Relaxed crystal structures

CuSi2 (Fm-3m), relaxed in r2SCAN:
{"group": "Fm-3m", "cell": {"a": 5.611}, "sites": [["Cu", "4a", 0, 0, 0], ["Si", "8c", 0.25, 0.25, 0.25]]}

PdSi2 (Fm-3m), relaxed in r2SCAN:
{"group": "Fm-3m", "cell": {"a": 5.766}, "sites": [["Pd", "4a", 0, 0, 0], ["Si", "8c", 0.25, 0.25, 0.25]]}

TaSi2 (I4/mmm), relaxed in r2SCAN:
{"group": "I4/mmm", "cell": {"a": 3.267, "c": 8.153}, "sites": [["Ta", "2a", 0, 0, 0], ["Si", "4e", 0, 0, 0.3317]]}

PtSi2 (Fm-3m), relaxed in r2SCAN:
{"group": "Fm-3m", "cell": {"a": 5.765}, "sites": [["Pt", "4a", 0, 0, 0], ["Si", "8c", 0.25, 0.25, 0.25]]}

AlSi2 (I41/amd), relaxed in r2SCAN:
{"group": "I4_1/amd", "origin": 1, "cell": {"a": 3.787, "c": 18.367}, "sites": [["Al", "4a", 0, 0, 0], ["Si", "8e", 0, 0, 0.339]]}
